Relaxed structures: Pmmn CuTe(001) on P4/mmm TiAlN2(001) [rock salt (100)]

4 cells of CuTe(001) on 6 of TiAlN2(001), with [010] along [110]; the film is strained by +3.8% and −2.9% in the plane and −0.9% along its normal. The learned potential PET-MAD placed the film on the substrate, for up to three pairs of terminations. DFT then relaxed up to 6 Å on each side of the interface, with the rest of the substrate held and the rest of the film rigid, and the same atoms of each slab alone.

The interface (18 Al, 16 Cu, 36 N, 16 Te and 18 Ti atoms), relaxed in r2SCAN+rVV10:
104
Lattice="2.9234 2.9234 0 -8.7701 8.7701 0 0 0 38.4" pbc="T T F"
N 1.457 1.462 7.171
N -1.466 4.386 7.171
N 1.457 4.386 7.171
N -4.39 7.309 7.171
N -1.466 7.309 7.171
N -4.39 10.232 7.171
Al 0 0.002 7.258
Al -2.924 2.926 7.258
Al 0 2.926 7.258
Al -5.847 5.849 7.258
Al -2.924 5.849 7.258
Al -5.847 8.773 7.258
Ti -1.462 1.462 9.33
Ti 1.461 1.462 9.33
N -0.001 2.923 9.336
N 2.923 2.923 9.336
Ti -4.385 4.385 9.33
Ti -1.462 4.385 9.33
N -2.924 5.846 9.336
N -0.001 5.846 9.336
Ti -7.309 7.308 9.33
Ti -4.386 7.308 9.33
N -5.847 8.77 9.336
N -2.924 8.77 9.336
Al 0 0 11.414
N -1.462 1.462 11.414
N 1.462 1.462 11.414
Al -2.923 2.923 11.414
Al 0 2.923 11.414
N -4.385 4.385 11.414
N -1.462 4.385 11.414
Al -5.847 5.847 11.414
Al -2.923 5.847 11.414
N -7.308 7.308 11.414
N -4.385 7.308 11.414
Al -5.847 8.77 11.414
N 0 0.001 13.498
Ti 1.461 1.464 13.516
N -0.001 2.924 13.497
Ti -1.462 4.385 13.52
Ti 1.461 4.384 13.516
N -5.847 5.848 13.497
N -2.924 5.847 13.498
N -0.001 5.846 13.497
Ti -7.308 7.309 13.52
Ti -4.384 7.31 13.516
Ti -1.464 7.309 13.516
N -5.846 8.772 13.497
Al -0.007 0.013 15.629
N 1.464 1.465 15.596
Al -2.92 2.924 15.62
Al 0.002 2.914 15.633
N -1.463 4.384 15.607
N 1.457 4.384 15.597
Al -5.837 5.844 15.633
Al -2.936 5.854 15.629
N -7.308 7.31 15.607
N -4.384 7.314 15.598
N -1.465 7.307 15.596
Al -5.848 8.767 15.621
N 0.005 0.018 17.598
N -2.917 2.93 17.594
N -0.01 2.908 17.609
N -2.941 5.842 17.599
N -5.831 5.857 17.608
N -5.854 8.764 17.596
Ti -1.453 4.397 17.696
Ti -1.456 7.298 17.733
Ti -7.298 10.227 17.731
Ti -4.397 10.223 17.697
Ti 1.446 4.391 17.753
Ti -4.39 7.324 17.752
Te -1.525 6.448 20.511
Te -6.433 10.306 20.51
Te 0.743 4.271 20.573
Te -4.263 8.043 20.573
Cu -0.938 2.943 22.13
Cu -2.939 4.837 22.128
Cu -5.856 6.803 22.133
Cu -7.748 8.801 22.132
Cu 1.523 2.677 22.774
Cu -2.685 7.261 22.769
Cu -0.497 5.388 22.861
Cu -5.376 9.286 22.868
Te -0.075 1.37 24.253
Te -4.289 5.922 24.25
Te -1.88 3.881 24.387
Te -6.789 7.743 24.393
Te 0.404 3.99 27.505
Te -1.789 6.183 27.505
Te -3.982 8.375 27.505
Te -6.174 10.568 27.505
Cu -1.058 2.532 29.095
Cu -3.251 4.725 29.095
Cu -5.444 6.917 29.095
Cu -7.636 9.11 29.095
Cu 1.494 2.889 29.718
Cu -0.698 5.081 29.718
Cu -2.891 7.274 29.718
Cu -5.083 9.466 29.718
Te 0.035 1.423 31.319
Te -2.157 3.615 31.319
Te -4.35 5.808 31.319
Te -6.542 8 31.319

The strained slab of Pmmn CuTe(001) alone (16 Cu and 16 Te atoms), relaxed in r2SCAN+rVV10:
32
Lattice="2.9234 2.9234 0 -8.7701 8.7701 0 0 0 24" pbc="T T F"
Te 0.393 3.998 6.653
Te -1.8 6.19 6.653
Te -3.992 8.383 6.653
Te -6.185 10.575 6.653
Cu -1.067 2.534 8.241
Cu -3.259 4.727 8.241
Cu -5.452 6.919 8.241
Cu -7.644 9.112 8.241
Cu 1.491 2.9 8.86
Cu -0.702 5.092 8.86
Cu -2.894 7.285 8.86
Cu -5.087 9.477 8.86
Te 0.029 1.439 10.44
Te -2.164 3.632 10.44
Te -4.356 5.824 10.44
Te -6.549 8.017 10.44
Te 0.397 3.998 13.509
Te -1.795 6.19 13.509
Te -3.988 8.383 13.509
Te -6.181 10.575 13.509
Cu -1.065 2.54 15.099
Cu -3.257 4.732 15.099
Cu -5.45 6.925 15.099
Cu -7.643 9.118 15.099
Cu 1.488 2.896 15.722
Cu -0.704 5.089 15.722
Cu -2.897 7.281 15.722
Cu -5.09 9.474 15.722
Te 0.029 1.43 17.323
Te -2.164 3.623 17.323
Te -4.356 5.815 17.323
Te -6.549 8.008 17.323

The interface (18 Al, 16 Cu, 36 N, 16 Te and 18 Ti atoms), relaxed in r2SCAN+rVV10:
104
Lattice="2.9234 2.9234 0 -8.7701 8.7701 0 0 0 38.4" pbc="T T F"
Ti 1.457 1.46 7.243
N -0.005 2.923 7.193
N 2.918 2.923 7.193
Ti -1.467 4.384 7.243
Ti 1.457 4.384 7.243
N -2.929 5.846 7.193
N -0.005 5.846 7.193
Ti -4.39 7.307 7.243
Ti -1.467 7.307 7.243
N -5.852 8.77 7.193
N -2.928 8.77 7.193
Ti -4.39 10.23 7.243
Al 0 0 9.25
Al -2.923 2.923 9.25
Al 0 2.924 9.25
Al -5.846 5.847 9.25
Al -2.923 5.847 9.25
Al -5.846 8.77 9.25
N 1.46 1.462 9.25
N -1.463 4.385 9.25
N 1.46 4.385 9.25
N -4.386 7.309 9.25
N -1.463 7.309 9.25
N -4.386 10.232 9.25
N 0 0 11.33
Ti -1.462 1.462 11.33
Ti 1.462 1.462 11.33
N -2.923 2.923 11.33
N 0 2.923 11.33
Ti -4.385 4.385 11.33
Ti -1.462 4.385 11.33
N -5.847 5.847 11.33
N -2.923 5.847 11.33
Ti -7.308 7.308 11.33
Ti -4.385 7.308 11.33
N -5.847 8.77 11.33
Al -0.001 0.002 13.442
Al -2.925 2.925 13.447
Al -0.002 2.923 13.439
N -1.465 4.387 13.418
N 1.458 4.387 13.42
Al -5.847 5.848 13.439
Al -2.925 5.848 13.442
N -7.31 7.312 13.418
N -4.387 7.312 13.42
N -1.461 7.306 13.42
Al -5.848 8.772 13.447
N -7.306 10.231 13.42
N 0.002 0.002 15.505
N -0.007 2.925 15.491
Ti -1.46 4.383 15.55
N -2.925 5.845 15.505
N -0.003 5.849 15.519
N -5.848 5.854 15.491
Ti -7.306 7.306 15.55
N -5.849 8.773 15.519
Ti 1.441 1.485 15.566
Ti 1.472 4.371 15.568
Ti -4.371 7.298 15.568
Ti -1.485 7.329 15.566
N 1.476 1.476 17.622
N -1.46 4.391 17.607
N 1.436 4.378 17.63
Al -0.006 5.849 17.602
N -4.378 7.334 17.63
N -1.476 7.294 17.622
Al -5.849 8.776 17.603
N -4.391 10.23 17.607
Al -0.02 2.933 17.812
Al -2.919 5.844 17.76
Al -5.856 5.867 17.814
Al -5.844 11.689 17.761
Te -3.027 4.953 20.54
Te -7.88 8.871 20.541
Te -0.708 2.766 20.615
Te -5.691 6.548 20.617
Cu -6.256 10.28 22.149
Cu 0.503 4.364 22.16
Cu -1.515 6.252 22.152
Cu -4.37 8.261 22.159
Cu 0.075 1.267 22.788
Cu -4.179 5.769 22.792
Cu -1.992 3.899 22.887
Cu -6.828 7.833 22.884
Te 1.432 2.852 24.29
Te -2.849 7.345 24.292
Te -0.432 5.309 24.414
Te -5.316 9.196 24.411
Te -1.056 2.52 27.546
Te -3.249 4.712 27.546
Te -5.441 6.905 27.546
Te -7.634 9.098 27.546
Cu 0.405 3.986 29.136
Cu -1.787 6.178 29.136
Cu -3.98 8.371 29.136
Cu -6.172 10.563 29.136
Cu 0.035 1.419 29.759
Cu -2.158 3.611 29.759
Cu -4.35 5.804 29.759
Cu -6.543 7.996 29.759
Te 1.499 2.876 31.36
Te -0.694 5.068 31.36
Te -2.886 7.261 31.36
Te -5.079 9.453 31.36
